Relaxed structures from a DFT study of interstitial O near the interface of amorphous Al2O3 on amorphous InGaZnO4

They can include metastable forms and reference structures, such as a clean host or a free molecule. Learned potentials proposed many of the starting structures, and made any amorphous part.

A periodic cell (Al104Ga40In40O317Zn40), relaxed in HSE06:
541
Lattice="11 11 0 -11 11 0 0 0 25.6374" pbc="T T T"
O -3.422 9.457 0.23
O 7.589 9.465 0.247
O 0.273 9.901 0.241
Ga -2.71 3.744 0.301
Ga -2.699 14.747 0.308
O 0.255 20.901 0.251
In 2.593 3.961 0.502
In 2.585 14.93 0.477
O -5.306 7.182 0.649
O 5.709 7.192 0.642
Zn -4.086 11.226 0.636
Zn 6.846 11.214 0.588
Zn -7.456 11.542 0.653
Zn 3.6 11.513 0.678
O -2.018 5.319 1.066
In -0.045 6.12 1.15
In -7.434 7.494 1.067
In 3.59 7.525 1.074
O 1.392 7.687 1.112
In -1.588 9.063 1.06
Ga -5.298 16.316 1.091
O -2.016 16.324 1.069
Ga 5.681 16.29 1.069
In -0.043 17.124 1.135
O 1.386 18.703 1.118
In -1.592 20.065 1.11
O -5.127 14.224 1.185
O 5.862 14.212 1.171
O 3.848 5.403 1.304
O 3.83 16.378 1.282
O -7.639 9.79 1.547
O -1.94 2.666 1.597
Zn -0.031 2.869 1.626
O 3.338 9.748 1.558
O -7.928 13.211 1.616
O 3.061 13.196 1.612
O -1.926 13.682 1.625
Zn -0.014 13.873 1.618
O 0.403 0.943 1.733
O 0.394 11.95 1.734
Zn -9.516 9.636 1.823
Zn 1.471 9.615 1.832
O 5.609 11.304 2.128
O 0.905 4.454 2.201
O 0.913 15.465 2.176
O -5.169 11.284 2.309
O -1.322 7.514 2.527
O -2.171 10.543 2.504
Ga 5.817 13.056 2.548
O 8.871 10.473 2.636
Ga -5.155 13.099 2.576
O -1.3 18.5 2.559
O -4.623 5.545 2.86
Zn -2.552 5.768 2.92
O -4.598 16.577 2.882
Zn -2.538 16.774 2.926
O -6.716 7.686 3.078
O 4.357 7.718 3.093
Ga -0.604 11.269 3.101
Ga 10.438 11.277 3.133
In -6.67 9.859 3.409
In 4.376 9.897 3.398
Ga -8.119 13.01 3.413
Ga 2.878 12.978 3.406
Zn -2.169 2.791 3.513
O 0.434 9.702 3.504
Zn -2.144 13.834 3.534
O 0.485 20.7 3.524
O 1.101 6.702 3.732
O 1.137 17.699 3.729
O 7.152 12.914 3.811
O -3.825 13.013 3.858
O 4.628 13.626 3.877
O -6.375 13.661 3.874
Ga 1.403 15.844 3.938
Ga 1.339 4.846 3.983
Ga -0.228 7.951 3.959
Zn 5.019 15.623 3.986
Zn -5.986 15.688 4.014
Ga -0.181 18.951 3.975
O -8.035 11.319 4.057
O 2.952 11.298 4.083
O -1.745 4.505 4.236
In -3.592 10.876 4.157
Zn 2.936 7.1 4.275
In -4.974 7.289 4.269
In 6.082 7.379 4.312
O 6.166 9.447 4.327
O 1.686 13.965 4.339
O -1.736 15.535 4.269
Zn 2.927 18.116 4.347
O 1.687 2.966 4.381
O -4.928 9.34 4.358
In 7.62 10.902 4.398
O -0.909 1.472 4.455
O -0.872 12.433 4.5
O 3.208 5.157 4.568
O 3.243 16.156 4.574
O -3.095 6.881 5.008
Zn 1.678 10.139 5.019
Zn -9.291 10.199 5.027
O -3.073 17.935 5.098
O -7.931 8.838 5.203
O 3.026 8.799 5.16
O -2.215 10.047 5.513
Ga -5.301 13.348 5.501
Ga 5.707 13.333 5.516
O 6.176 15.14 5.538
O -4.834 15.158 5.549
Zn 0.084 2.77 5.638
Zn 0.135 13.896 5.642
O -0.362 8.077 5.756
O 8.905 10.122 5.84
O 0.848 15.816 5.823
O -0.278 19.061 5.783
O 0.798 4.822 5.873
In -2.753 4.983 5.94
O -4.508 11.776 5.946
In -2.787 15.994 5.964
O -5.889 6.797 6.132
O 5.086 6.833 6.11
O 6.631 11.87 6.062
In 2.747 3.931 6.315
In 2.787 14.97 6.333
In -1.206 11.495 6.527
In -2.345 8.207 6.566
O -6.872 13.247 6.585
O 4.11 13.254 6.557
Zn 0.281 6.482 6.698
O 0.856 10.687 6.72
Zn 0.266 17.401 6.677
In -2.264 19.197 6.711
O -10.015 10.633 6.778
In -7.025 8.271 6.985
In 3.891 8.258 6.968
O -1.267 13.55 7.047
O -1.286 2.49 7.127
In 9.932 11.379 7.109
Zn 2.715 11.871 7.123
O 1.459 2.445 7.165
O 1.482 13.495 7.176
Zn -8.227 11.865 7.266
O -1.615 6.287 7.366
O 4.168 10.345 7.356
Zn 5.639 16.312 7.371
Zn -5.386 16.384 7.372
O -1.581 17.204 7.377
O 1.853 18.45 7.54
O 1.734 7.629 7.62
O -6.874 10.342 7.596
In -4.705 10.8 7.745
Ga 0.89 20.032 7.72
O -3.532 4.389 7.772
O -3.965 8.791 7.798
O 7.024 8.776 7.847
In 6.371 10.796 7.792
O -3.586 15.395 7.805
O 3.946 4.489 7.924
Ga 0.824 9.244 7.903
O 3.968 15.446 7.987
O -2.597 11.375 8.156
O -0.806 19.842 8.434
O 8.341 11.342 8.516
In -2.912 13.52 8.505
Ga 4.343 13.668 8.525
Ga -6.562 13.76 8.504
O -0.866 9.015 8.642
O -4.93 12.854 8.646
O 6.019 12.885 8.638
In 8.041 13.534 8.552
In 0.244 2.988 8.781
In 0.234 13.978 8.797
Zn -2.43 5.488 8.999
Zn -2.437 16.455 9.029
O -6.705 8.113 9.078
O 4.18 8.27 9.082
O 3.276 12.139 9.109
O -0.174 0.925 9.201
Ga 3.848 10.168 9.238
O -7.746 12.403 9.235
O -5.018 5.971 9.293
O 5.889 6.086 9.265
O -9.027 9.524 9.268
O 1.948 9.714 9.36
Ga -7.128 9.888 9.519
O -0.064 12.046 9.509
Zn 2.206 18.331 9.495
Zn 2.239 7.498 9.58
In -4.613 8.013 9.618
O -1.56 14.746 9.646
O -1.506 3.807 9.668
In 6.296 8.1 9.669
O -5.307 10.308 9.924
O 5.613 10.4 9.898
Zn -9.539 11.236 9.874
In -1.662 10.893 9.988
O 1.645 14.86 10.015
Ga -1.016 18.903 10.046
O 1.645 3.797 10.072
Zn 1.624 11.465 10.132
O -2.665 7.039 10.231
Ga -0.99 7.878 10.151
O -2.672 18.032 10.201
O -6.462 14.448 10.345
Ga 4.699 5.271 10.376
O 0.465 6.83 10.384
O 4.49 14.354 10.377
Ga 4.712 16.208 10.361
O 0.438 17.843 10.353
In 9.296 11.204 10.478
Zn -4.886 12.269 10.543
Zn 5.971 12.384 10.563
O -2.927 12.479 10.587
O 7.899 12.782 10.671
O 3.178 6.337 10.814
O 3.216 17.328 10.764
Ga -8.113 13.595 10.87
Ga 2.83 13.981 11.2
O -1.255 20.331 11.239
O -1.249 9.346 11.306
O -9.074 12.093 11.432
In 1.152 5.21 11.605
O -7.527 9.363 11.644
In 1.146 16.27 11.599
In -1.837 3.017 11.739
O 2.137 12.374 11.704
In -1.828 13.814 11.748
O 3.378 9.33 11.847
Ga -6.74 7.437 11.938
O -5.571 5.852 12.029
O 5.449 5.934 12.018
Zn -3.475 6.331 12.013
Ga 4.21 7.511 11.963
O -5.057 8.372 11.995
O 5.901 8.463 11.957
Zn -3.404 17.275 11.971
O -5.76 12.173 12.214
Zn -5.836 10.264 12.295
Zn 5.032 10.307 12.316
O 5.217 12.203 12.297
O -0.073 14.651 12.281
O -0.952 0.977 12.36
O 0.037 3.491 12.363
O -2.887 15.511 12.397
O -2.83 4.628 12.507
O 2.818 15.218 12.529
O 2.921 2.995 12.722
O -0.891 12.053 12.797
Ga 0.866 1.325 12.862
O 2.697 4.406 12.928
Ga -1.193 8.952 13.117
Ga 0.931 12.241 13.074
Ga -1.182 19.926 13.051
Ga -8.67 9.183 13.21
O -2.689 18.77 13.205
O -2.679 7.764 13.255
O 0.551 8.275 13.419
Ga 2.296 9.1 13.35
Zn 4.361 15.798 13.445
O 0.573 19.299 13.353
Zn 4.437 4.99 13.462
O 0.294 5.619 13.545
O 3.3 7.333 13.517
O 3.278 18.471 13.453
O 0.559 16.613 13.618
Ga -5.129 13.048 13.66
Ga 6.006 12.971 13.718
Ga -4.289 8.422 13.821
Ga 6.69 8.435 13.769
O -9.473 10.787 13.785
O -3.252 13.169 13.754
O 7.868 13.176 13.782
O 1.543 10.736 13.932
O -5.126 14.843 14.024
O 5.903 14.776 14.021
Al 0.002 3.97 14.149
Al -3.268 4.075 14.122
O -4.729 10.173 14.066
O 6.287 10.19 14.076
Al -3.255 15.037 14.056
Al 0.062 14.987 14.068
O 1.01 13.516 14.339
O 0.5 2.196 14.435
O 9.531 9.997 14.521
Al 0.593 6.933 14.596
O -1.505 9.94 14.614
Al 0.66 18.009 14.586
In -1.719 12.076 14.79
In 9.405 12.113 14.8
O -1.567 14.777 14.84
O -1.63 3.822 14.952
O -3.517 16.571 15.033
O -3.572 5.607 15.074
O 3.101 9.206 15.122
O -7.913 9.283 15.064
O 5.763 7.593 15.221
Al 3.624 7.483 15.333
Al -7.374 7.557 15.293
O -5.266 7.631 15.257
O 4.122 16.73 15.287
O 4.149 5.69 15.396
O -5.695 12.447 15.356
O 5.374 12.445 15.414
Al -9.117 10.473 15.53
O -0.793 18.273 15.537
O 1.954 6.708 15.641
O -0.795 7.233 15.631
Al 1.957 10.433 15.675
Al -4.82 10.938 15.658
Al 6.232 10.916 15.688
O 1.977 17.792 15.686
O 3.051 3.343 15.802
O 3.09 14.422 15.825
Al -5.149 16.686 15.841
O 0.722 4.236 15.891
Al -5.204 5.749 15.862
Al 2.465 5.008 16.034
Al -2.334 17.497 16.023
Al -1.175 20.005 15.99
Al 1.342 2.491 16.094
Al -2.36 6.495 16.062
Al -1.155 8.971 16.067
Al 1.421 13.532 16.081
O 0.675 15.278 16.057
Al 2.451 16.069 16.061
O -3.188 11.333 16.221
O 7.878 11.322 16.229
O 8.203 8.258 16.332
O -8.824 11.976 16.306
O 2.26 12.007 16.311
O 0.449 20.698 16.338
O -2.809 8.247 16.38
O 0.469 9.67 16.392
Al -6.408 13.752 16.399
Al 4.607 13.767 16.413
O -0.461 12.88 16.47
O -0.537 1.893 16.637
Al -1.174 14.575 16.662
Al -1.322 3.541 16.756
O 5.542 9.732 16.786
O -5.465 9.769 16.803
O -5.242 15.087 16.779
O 5.711 15.145 16.783
Al 6.531 8.209 16.922
Al -4.481 8.243 16.961
O -2.111 5.164 17.235
O -2.907 13.82 17.247
O -2.052 16.159 17.178
O -7.063 7.693 17.269
O 3.922 7.654 17.279
O 7.998 13.834 17.314
O -4.381 6.412 17.409
O -4.332 17.386 17.362
Al -3.703 15.332 17.618
Al -3.778 4.377 17.665
O -8.271 10.19 17.744
O 2.732 10.166 17.689
O 2.462 5.21 17.813
Al -6.818 9.334 17.844
Al 4.188 9.297 17.829
Al -3.102 12.165 17.778
Al 7.89 12.151 17.794
O 2.51 16.242 17.831
O -6.72 12.927 17.915
O 4.297 12.953 17.93
O 1.523 2.608 18.047
Al 0.987 9.59 18.099
Al -8.386 12.056 18.142
Al 2.639 12.065 18.141
O 1.547 13.598 18.051
Al 0.983 20.612 18.055
Al 2.712 6.86 18.33
Al 2.724 17.901 18.323
O -0.694 3.555 18.523
O -0.666 14.533 18.491
O 1.363 18.968 18.53
Al -0.142 1.805 18.626
O 1.371 7.95 18.565
O -0.805 9.108 18.585
O 6.467 11.518 18.631
Al -0.107 12.802 18.627
Al 1.159 15.323 18.633
O -0.803 20.119 18.564
Al 1.143 4.312 18.678
O -4.258 8.523 18.733
O 6.731 8.486 18.703
O -4.515 11.56 18.654
O -10.153 11.227 18.826
O 0.878 11.221 18.828
O -1.672 11.825 18.75
O 9.291 11.84 18.808
O 0.114 5.766 18.92
O 0.129 16.766 18.901
Al -3.789 17.782 19.145
Al -1.554 5.081 19.24
Al -3.803 6.815 19.183
Al -1.53 16.066 19.208
Al -0.306 7.458 19.296
O -3.522 15.757 19.326
O -2.051 17.847 19.317
Al -0.301 18.464 19.267
O -3.554 4.781 19.367
O -2.064 6.859 19.355
Al -5.894 12.531 19.465
Al 5.117 12.515 19.465
O 4.543 9.341 19.618
O -6.452 9.367 19.634
Al -1.523 10.322 19.663
Al 9.482 10.312 19.659
Al -4.627 9.995 19.804
Al 6.373 9.962 19.781
O 3.462 6.721 19.929
O -7.675 11.921 19.891
O 3.341 11.891 19.874
O 3.455 17.761 19.931
O 5.953 6.391 20.347
O 1.888 15.255 20.334
O 0.449 1.94 20.437
O 1.887 4.248 20.355
O -5.06 6.417 20.379
O 0.457 12.93 20.438
O -5.017 13.822 20.449
O 5.985 13.815 20.44
O 7.988 10.145 20.489
O -3.011 10.199 20.513
Al -6.165 7.793 20.743
Al 4.84 7.763 20.728
Al -10.04 11.22 20.712
Al 0.97 11.214 20.719
O 2.057 9.762 20.842
Al -4.844 15.634 20.795
Al 6.142 15.643 20.804
O -8.942 9.78 20.855
Al -7.257 10.501 20.935
Al 3.745 10.473 20.922
O -5.443 11.379 20.878
O 5.57 11.361 20.867
O -1.23 15.724 20.939
O -1.236 4.723 20.959
O 0.103 7.49 21.021
Al 2.947 16.497 21.046
O 0.107 18.499 20.996
Al 2.952 5.483 21.069
O -0.561 10.392 21.091
O -0.567 21.393 21.092
O 6.184 8.79 21.448
Al 1.3 3.002 21.485
O -4.809 8.814 21.459
Al 1.306 14.013 21.467
O 4.377 4.582 21.647
O 4.369 15.589 21.63
Al 0.053 5.791 21.824
Al 1.659 8.181 21.779
Al -4.406 12.679 21.815
Al 6.6 12.677 21.801
Al 0.053 16.801 21.799
Al 1.656 19.191 21.772
O -7.398 8.247 22.009
O 3.608 8.23 21.997
Al -3.41 9.633 22.136
Al 7.589 9.613 22.118
O 1.818 17.293 22.14
O 1.821 6.287 22.155
O -2.737 13.353 22.246
O 8.264 13.351 22.241
O -3.817 4.865 22.311
O -3.807 15.864 22.305
Al -2.134 4.205 22.4
Al -2.12 15.209 22.389
O -10.011 11.495 22.526
O 1.002 11.479 22.531
O -8.309 13.468 22.517
O 2.692 13.461 22.497
O 0.439 3.984 22.64
O 0.435 14.982 22.626
O 3.852 10.925 22.723
O -7.142 10.944 22.75
Al -0.391 10.251 22.874
Al -6.855 14.377 22.925
Al 4.143 14.378 22.903
Al -0.4 21.253 22.872
O -1.945 9.083 22.986
O 9.05 9.077 22.982
O -4.017 11.116 23.002
O 6.991 11.106 22.977
O -1.216 5.948 23.098
O -5.387 13.412 23.127
O 5.616 13.425 23.097
O -1.211 16.953 23.081
O 0.766 8.867 23.279
Al -8.542 11.858 23.304
Al 2.471 11.855 23.306
O 0.756 19.871 23.278
O 5.04 6.449 23.6
O -5.968 6.461 23.608
Al -6.861 7.92 23.636
Al 4.151 7.91 23.627
Al -4.424 5.767 23.716
Al -5.656 10.84 23.72
Al 5.345 10.824 23.673
Al -4.415 16.761 23.717
Al -1.723 7.471 23.764
Al -1.717 18.471 23.764
Al -2.292 12.73 23.862
Al 8.7 12.725 23.857
O -1.691 3.541 24.195
O -3.421 7.17 24.192
O -5.642 9.137 24.247
O 5.376 9.13 24.231
O -1.005 11.53 24.178
O 9.986 11.525 24.176
O -1.683 14.546 24.197
O -3.413 18.165 24.192
Al 0.098 3.912 24.331
Al 0.105 14.915 24.319
O -6.93 14.485 24.691
O 4.068 14.488 24.667
O 2.835 8.04 24.756
O 2.819 19.043 24.762
Al 1.049 8.391 25.011
O -8.871 11.517 24.957
O 2.159 11.525 24.966
Al 5.715 13.65 24.996
Al -5.277 13.657 25.023
Al 1.033 19.399 25.014
O -4.31 4.612 25.098
O 5.175 11.824 25.129
O -4.305 15.612 25.107
O 1.004 5.106 25.229
O -0.732 7.664 25.226
Al -4.452 8.217 25.195
Al 6.568 8.224 25.191
O -5.805 11.82 25.207
O -3.49 12.958 25.172
O 7.492 12.95 25.153
O 1.005 16.113 25.213
O -0.74 18.665 25.236
O 0.553 2.549 25.338
O 0.572 13.555 25.331
Al 0.426 0.729 25.502
Al 0.453 11.728 25.502
